Relaxed structures from a DFT study of one Ga atom on free-standing pristine monolayer 1H-MoS2

They can include metastable forms and reference structures, such as a clean host or a free molecule. Learned potentials proposed many of the starting structures, and made any amorphous part.

A slab (GaMo27S54, net moment 1 μB), relaxed in r2SCAN+rVV10:
82
Lattice="14.2758 8.2421 0 -14.2758 8.2421 0 0 0 17" pbc="T T F"
S -1.587 0.915 6.035
S 1.59 0.919 6.008
S -6.35 3.666 5.999
S -3.178 3.658 6.006
S 0.004 3.658 6.005
S 3.176 3.666 5.999
S 6.35 3.667 5.999
S -11.107 6.419 6.006
S -7.934 6.413 5.994
S -4.76 6.409 5.994
S -1.587 6.404 5.999
S 1.585 6.409 5.995
S 4.76 6.412 5.995
S 7.933 6.419 6.005
S 11.104 6.412 6.035
S -9.514 9.161 5.999
S -6.344 9.16 5.995
S -3.173 9.153 5.999
S -0.001 9.153 5.999
S 3.17 9.16 5.994
S 6.34 9.161 5.999
S 9.511 9.161 6.008
S -4.752 11.904 6.006
S -1.587 11.9 6.008
S 1.577 11.905 6.005
S 4.752 11.909 5.998
S -0.003 14.654 6.035
Mo -6.346 7.327 7.549
Mo 3.171 7.327 7.549
Mo 0.023 1.838 7.569
Mo 3.181 1.837 7.559
Mo -7.936 4.583 7.551
Mo -4.764 4.583 7.554
Mo -1.587 4.575 7.557
Mo 1.59 4.583 7.554
Mo 4.762 4.583 7.551
Mo 7.933 4.582 7.557
Mo -12.674 7.345 7.569
Mo -9.512 7.329 7.554
Mo -3.174 7.321 7.551
Mo 0 7.322 7.551
Mo 6.338 7.329 7.554
Mo 9.499 7.345 7.569
Mo 12.689 7.327 7.586
Mo -7.927 10.076 7.551
Mo -4.761 10.068 7.554
Mo -1.587 10.063 7.559
Mo 1.586 10.069 7.554
Mo 4.753 10.076 7.551
Mo 7.921 10.08 7.559
Mo 11.079 10.079 7.569
Mo -3.166 12.799 7.569
Mo -0.008 12.798 7.569
Mo 3.168 12.823 7.557
S 1.608 0.93 9.126
S -1.587 0.954 9.125
S -6.354 3.673 9.108
S -3.184 3.676 9.113
S 0.009 3.676 9.113
S 3.18 3.673 9.108
S 6.345 3.665 9.106
S -11.089 6.414 9.112
S -7.929 6.412 9.106
S -4.762 6.413 9.106
S -1.587 6.41 9.106
S 1.588 6.413 9.106
S 4.755 6.412 9.106
S 7.914 6.414 9.113
S 11.069 6.392 9.125
S -3.177 9.146 9.108
S 0.003 9.146 9.108
S -9.505 9.161 9.109
S -6.346 9.156 9.106
S 3.172 9.156 9.106
S 6.331 9.162 9.108
S 9.493 9.172 9.126
S -4.765 11.891 9.113
S -1.587 11.879 9.126
S 1.591 11.891 9.113
S 4.757 11.907 9.106
S 0.032 14.634 9.125
Ga 12.688 7.327 11.005

A slab (GaMo27S54, net moment 1 μB), relaxed in r2SCAN+rVV10:
82
Lattice="14.2758 8.2421 0 -14.2758 8.2421 0 0 0 17" pbc="T T F"
S -1.567 0.905 6.035
S -6.331 3.655 6
S -3.159 3.655 6.008
S 0.018 3.65 6.035
S 3.196 3.655 6.008
S -7.919 6.403 5.999
S -4.745 6.402 6
S -1.573 6.393 6.006
S 1.61 6.393 6.006
S 4.781 6.402 6
S 7.955 6.403 5.999
S -12.673 9.147 6.035
S -6.328 9.148 5.995
S -3.154 9.144 5.995
S 0.018 9.14 5.999
S 3.191 9.144 5.995
S 6.365 9.148 5.995
S -9.501 9.154 6.006
S 9.538 9.154 6.006
S -7.908 11.897 6
S -4.738 11.895 5.995
S -1.568 11.889 6
S 1.604 11.889 6
S 4.775 11.895 5.995
S -3.146 14.64 6.006
S 0.018 14.635 6.008
S 3.183 14.64 6.006
Mo -4.74 10.063 7.55
Mo 4.777 10.062 7.55
Mo -3.171 1.838 7.569
Mo 0.018 1.82 7.586
Mo -4.75 4.573 7.56
Mo -1.592 4.573 7.569
Mo 1.628 4.573 7.569
Mo 4.786 4.573 7.56
Mo -9.503 7.317 7.558
Mo -6.331 7.319 7.552
Mo -3.159 7.319 7.554
Mo 0.018 7.311 7.558
Mo 3.195 7.319 7.554
Mo 6.367 7.319 7.552
Mo 9.539 7.317 7.558
Mo -11.068 10.08 7.569
Mo -7.907 10.065 7.554
Mo -1.569 10.057 7.552
Mo 1.606 10.057 7.552
Mo 7.944 10.065 7.554
Mo -6.321 12.812 7.552
Mo -3.155 12.804 7.554
Mo 0.018 12.799 7.56
Mo 3.192 12.804 7.554
Mo 6.358 12.812 7.552
Mo -1.561 15.534 7.569
Mo 1.597 15.534 7.569
S -3.177 3.665 9.126
S 0.018 3.69 9.125
S 3.214 3.665 9.126
S -7.914 6.4 9.107
S -4.749 6.409 9.109
S -1.578 6.411 9.113
S 1.615 6.411 9.113
S 4.786 6.409 9.109
S 7.951 6.4 9.107
S -12.638 9.128 9.125
S -9.483 9.15 9.113
S -6.324 9.148 9.107
S -3.157 9.148 9.107
S 0.018 9.145 9.107
S 3.193 9.148 9.107
S 6.36 9.148 9.107
S 9.52 9.15 9.113
S 12.675 9.128 9.125
S -7.9 11.897 9.109
S -4.741 11.891 9.107
S -1.572 11.882 9.109
S 1.608 11.881 9.109
S 4.777 11.891 9.107
S 7.936 11.897 9.109
S -3.159 14.627 9.113
S 0.018 14.615 9.126
S 3.196 14.626 9.113
Ga 0.019 1.82 11.005

A slab (GaMo27S54, net moment 1 μB), relaxed in r2SCAN+rVV10:
82
Lattice="14.2758 8.2421 0 -14.2758 8.2421 0 0 0 17" pbc="T T F"
S 12.366 8.969 6.836
S 0.029 3.931 6.927
S -7.868 6.334 6.933
S -4.735 6.369 6.943
S 4.707 6.399 6.949
S 7.843 6.36 6.94
S -1.593 6.5 6.942
S 1.576 6.701 6.859
S -9.315 9.016 6.865
S -12.49 9.09 6.923
S -6.299 9.103 6.937
S 6.288 9.137 6.94
S 9.378 9.087 6.931
S -3.184 9.165 6.938
S 3.166 9.249 6.936
S -0.035 9.273 6.93
S -7.988 11.87 6.948
S -4.833 11.856 6.936
S -1.641 11.918 6.94
S 1.57 11.944 6.943
S 4.766 11.913 6.937
S 7.943 11.864 6.941
S -3.312 14.54 6.923
S -0.042 14.623 6.949
S 3.199 14.626 6.944
S -3.144 3.614 6.972
S 3.059 3.619 7.004
Ga -0.481 1.105 8.499
Mo 1.292 2.633 8.501
Mo -4.747 4.538 8.502
Mo 4.713 4.566 8.502
Mo -1.603 4.693 8.502
Mo 1.547 5.059 8.502
Mo -9.421 7.249 8.502
Mo -6.31 7.273 8.502
Mo -3.18 7.347 8.502
Mo 6.281 7.304 8.502
Mo 9.413 7.257 8.502
Mo 3.165 7.441 8.503
Mo -0.012 7.485 8.502
Mo -10.76 9.828 8.502
Mo -7.869 10.012 8.502
Mo -4.766 10.043 8.502
Mo 7.864 10.033 8.502
Mo 10.926 9.976 8.501
Mo -1.624 10.115 8.502
Mo 1.566 10.14 8.502
Mo 4.744 10.106 8.502
Mo -6.412 12.775 8.502
Mo -3.269 12.761 8.502
Mo -0.042 12.818 8.501
Mo 3.183 12.821 8.502
Mo 6.371 12.779 8.502
Mo -1.754 15.392 8.5
Mo 1.591 15.49 8.501
S -3.144 3.614 10.031
S 3.059 3.619 10
S 0.029 3.93 10.077
S -7.869 6.334 10.071
S -4.735 6.369 10.061
S 4.707 6.399 10.056
S 7.844 6.361 10.064
S -1.593 6.499 10.063
S 1.575 6.701 10.146
S -9.316 9.015 10.139
S -12.491 9.089 10.079
S -6.299 9.103 10.067
S 6.288 9.137 10.065
S 9.379 9.087 10.072
S -3.184 9.165 10.067
S 3.166 9.25 10.069
S -0.035 9.274 10.074
S -7.988 11.87 10.056
S -4.833 11.856 10.068
S -1.641 11.919 10.063
S 1.57 11.945 10.061
S 4.766 11.914 10.066
S 7.943 11.864 10.063
S -3.311 14.541 10.079
S -0.043 14.624 10.052
S 3.198 14.626 10.058
S 12.368 8.969 10.164

A slab (GaMo27S54, net moment 1 μB), relaxed in r2SCAN+rVV10:
82
Lattice="14.2758 8.2421 0 -14.2758 8.2421 0 0 0 17" pbc="T T F"
S -0.34 14.539 5.907
S -10.805 6.294 5.982
S 1.574 11.807 6.137
S -1.618 0.96 6.236
S 3.168 3.715 6.208
S 10.981 6.382 6.216
S 3.174 9.113 6.236
S -9.473 9.182 6.232
S -1.648 11.829 6.203
S 4.819 11.833 6.194
S -0.006 3.64 6.277
S -6.328 3.657 6.273
S -3.179 3.676 6.289
S -7.851 6.409 6.255
S -4.741 6.404 6.294
S -1.595 6.388 6.293
S 1.571 6.38 6.285
S 4.755 6.415 6.262
S 7.897 6.394 6.271
S -3.19 9.127 6.286
S -0.031 9.105 6.25
S 6.352 9.133 6.259
S -6.334 9.154 6.292
S 9.489 9.158 6.265
S -7.931 11.902 6.284
S -4.787 11.876 6.272
S -12.685 9.018 6.579
Ga 1.545 14.936 6.979
Mo 12.581 7.335 7.704
Mo 3.177 12.733 7.669
Mo -0.01 12.775 7.657
Mo 3.269 1.917 7.777
Mo 1.592 4.543 7.837
Mo -4.76 4.577 7.848
Mo 4.753 4.596 7.818
Mo 7.923 4.573 7.837
Mo -9.452 7.338 7.772
Mo -6.322 7.319 7.847
Mo -0.009 7.305 7.836
Mo 3.166 7.313 7.819
Mo 6.33 7.32 7.831
Mo 9.477 7.318 7.818
Mo 1.573 10.043 7.766
Mo 4.758 10.048 7.793
Mo -7.929 10.071 7.839
Mo -4.758 10.062 7.848
Mo -1.596 10.056 7.814
Mo 7.915 10.065 7.826
Mo 11.073 10.075 7.824
Mo -3.187 12.808 7.791
Mo 6.344 12.812 7.801
Mo -0.068 1.855 7.86
Mo -1.586 4.566 7.852
Mo -3.168 7.313 7.858
Mo -12.335 8.368 9.132
S 0.09 14.833 9.094
S -1.538 11.944 9.314
S 1.569 11.922 9.255
S 4.714 11.899 9.316
S -3.177 14.645 9.335
S 3.213 14.61 9.254
S -3.183 3.649 9.402
S 0.015 3.629 9.42
S 3.182 3.652 9.389
S 6.335 3.668 9.388
S -7.931 6.401 9.367
S -4.755 6.401 9.415
S -1.578 6.397 9.411
S 1.588 6.391 9.383
S 4.744 6.413 9.388
S 7.915 6.405 9.392
S -9.558 9.141 9.407
S 9.494 9.148 9.383
S 12.656 9.115 9.355
S -6.349 9.157 9.406
S -3.16 9.161 9.402
S 0.008 9.159 9.365
S 3.152 9.16 9.351
S 6.323 9.157 9.38
S -4.747 11.908 9.384
S 7.905 11.899 9.382
S -12.7 9.093 11.093

A slab (GaMo27S54, net moment 1 μB), relaxed in r2SCAN+rVV10:
82
Lattice="14.2758 8.2421 0 -14.2758 8.2421 0 0 0 17" pbc="T T F"
S -1.595 0.92 5.981
S 1.585 0.92 5.98
S -3.185 3.663 5.963
S -0.005 3.659 5.968
S 3.174 3.664 5.964
S 6.344 3.666 5.959
S -7.94 6.414 5.959
S -4.766 6.41 5.957
S -1.591 6.406 5.96
S 1.582 6.405 5.96
S 4.757 6.409 5.957
S 7.93 6.414 5.96
S 11.099 6.411 5.969
S -0.004 9.149 5.96
S -9.517 9.16 5.962
S -6.347 9.16 5.957
S -3.178 9.154 5.958
S 3.168 9.154 5.957
S 6.337 9.16 5.957
S 9.507 9.16 5.962
S -4.758 11.905 5.96
S -1.587 11.897 5.962
S 1.577 11.897 5.962
S 4.749 11.905 5.961
S 7.922 11.909 5.959
S -0.004 14.644 5.984
S 3.167 14.653 5.968
Mo -0.004 1.842 7.529
Mo 3.188 1.84 7.521
Mo -4.769 4.583 7.515
Mo -1.593 4.578 7.519
Mo 1.583 4.578 7.519
Mo 4.76 4.583 7.515
Mo 7.929 4.581 7.513
Mo -12.681 7.324 7.527
Mo -9.519 7.329 7.519
Mo -6.35 7.327 7.512
Mo -3.179 7.323 7.512
Mo -0.004 7.321 7.514
Mo 3.17 7.323 7.512
Mo 6.341 7.327 7.512
Mo 9.509 7.33 7.519
Mo 12.672 7.324 7.527
Mo -7.93 10.076 7.515
Mo -4.762 10.073 7.512
Mo -1.592 10.065 7.516
Mo 1.583 10.065 7.515
Mo 4.752 10.072 7.512
Mo 7.92 10.076 7.515
Mo 11.077 10.082 7.521
Mo -3.172 12.814 7.519
Mo -0.005 12.792 7.523
Mo 3.163 12.814 7.519
Mo 6.337 12.824 7.513
S -1.602 0.924 9.079
S 1.592 0.923 9.079
S -3.191 3.674 9.072
S -0.005 3.674 9.079
S 3.181 3.674 9.072
S 6.346 3.667 9.068
S -7.934 6.412 9.069
S -4.767 6.413 9.068
S -1.593 6.412 9.068
S 1.583 6.411 9.069
S 4.757 6.412 9.068
S 7.924 6.412 9.069
S 11.087 6.404 9.077
S -0.004 9.147 9.069
S -9.504 9.16 9.073
S -6.344 9.159 9.067
S -3.181 9.152 9.067
S 3.171 9.152 9.068
S 6.334 9.158 9.067
S 9.494 9.161 9.073
S -4.763 11.901 9.068
S -1.595 11.886 9.074
S 1.585 11.886 9.074
S 4.754 11.901 9.068
S 7.92 11.91 9.068
S -0.004 14.636 9.073
S 3.179 14.646 9.077
Ga -0.01 16.456 11.043
